Relaxed structures: NH4At

In NH4At, a fraction x of the At atoms was replaced by Cl. Every composition used one cell of 12 atoms with 2 of these sites, and the atoms and the lattice relaxed.

NH4At (P-43m), relaxed in rVV10 (VASP):
{"group": "P-43m", "cell": {"a": 4.395}, "sites": [["At", "1b", 0.5, 0.5, 0.5], ["H", "4e", 0.1369, 0.1369, 0.1369], ["N", "1a", 0, 0, 0]]}

NH4At (P-43m), relaxed in MS1 (VASP):
{"group": "P-43m", "cell": {"a": 4.446}, "sites": [["At", "1b", 0.5, 0.5, 0.5], ["H", "4e", 0.1342, 0.1342, 0.1342], ["N", "1a", 0, 0, 0]]}

NH4At (P-43m), relaxed in r2SCAN+D4 (our DFT code):
{"group": "P-43m", "cell": {"a": 4.404}, "sites": [["At", "1b", 0.5, 0.5, 0.5], ["H", "4e", 0.1352, 0.1352, 0.1352], ["N", "1a", 0, 0, 0]]}

N2H8AtCl (F-43m), relaxed in PBEsol (our DFT code):
{"group": "F-43m", "cell": {"a": 8.255}, "sites": [["At", "4d", 0.25, 0.25, 0.75], ["Cl", "4c", 0.25, 0.25, 0.25], ["H", "16e", 0.0732, 0.0732, 0.0732], ["H", "16e", 0.0732, 0.0732, 0.5732], ["N", "4a", 0, 0, 0], ["N", "4b", 0, 0, 0.5]]}

N2H8AtCl (F-43m), relaxed in rVV10 (VASP):
{"group": "F-43m", "cell": {"a": 8.312}, "sites": [["At", "4d", 0.25, 0.25, 0.75], ["Cl", "4c", 0.25, 0.25, 0.25], ["H", "16e", 0.0723, 0.0723, 0.5723], ["H", "16e", 0.0723, 0.0723, 0.0723], ["N", "4a", 0, 0, 0], ["N", "4b", 0, 0, 0.5]]}

N2H8AtCl (F-43m), relaxed in MS1 (VASP):
{"group": "F-43m", "cell": {"a": 8.413}, "sites": [["At", "4d", 0.25, 0.25, 0.75], ["Cl", "4c", 0.25, 0.25, 0.25], ["H", "16e", 0.0709, 0.0709, 0.0709], ["H", "16e", 0.0709, 0.0709, 0.5709], ["N", "4a", 0, 0, 0], ["N", "4b", 0, 0, 0.5]]}

N2H8AtCl (F-43m), relaxed in r2SCAN+D4 (our DFT code):
{"group": "F-43m", "cell": {"a": 8.319}, "sites": [["At", "4d", 0.25, 0.25, 0.75], ["Cl", "4c", 0.25, 0.25, 0.25], ["H", "16e", 0.0716, 0.0716, 0.0716], ["H", "16e", 0.0716, 0.0716, 0.5716], ["N", "4a", 0, 0, 0], ["N", "4b", 0, 0, 0.5]]}

NH4Cl (P-43m), relaxed in r2SCAN (our DFT code):
{"group": "P-43m", "cell": {"a": 3.831}, "sites": [["Cl", "1b", 0.5, 0.5, 0.5], ["H", "4e", 0.1555, 0.1555, 0.1555], ["N", "1a", 0, 0, 0]]}

NH4Cl (P-43m), relaxed in PBEsol (our DFT code):
{"group": "P-43m", "cell": {"a": 3.783}, "sites": [["Cl", "1b", 0.5, 0.5, 0.5], ["H", "4e", 0.1598, 0.1598, 0.1598], ["N", "1a", 0, 0, 0]]}

NH4Cl (P-43m), relaxed in rVV10 (VASP):
{"group": "P-43m", "cell": {"a": 3.811}, "sites": [["Cl", "1b", 0.5, 0.5, 0.5], ["H", "4e", 0.1577, 0.1577, 0.1577], ["N", "1a", 0, 0, 0]]}

NH4Cl (P-43m), relaxed in r2SCAN+D4 (our DFT code):
{"group": "P-43m", "cell": {"a": 3.81}, "sites": [["Cl", "1b", 0.5, 0.5, 0.5], ["H", "4e", 0.1563, 0.1563, 0.1563], ["N", "1a", 0, 0, 0]]}
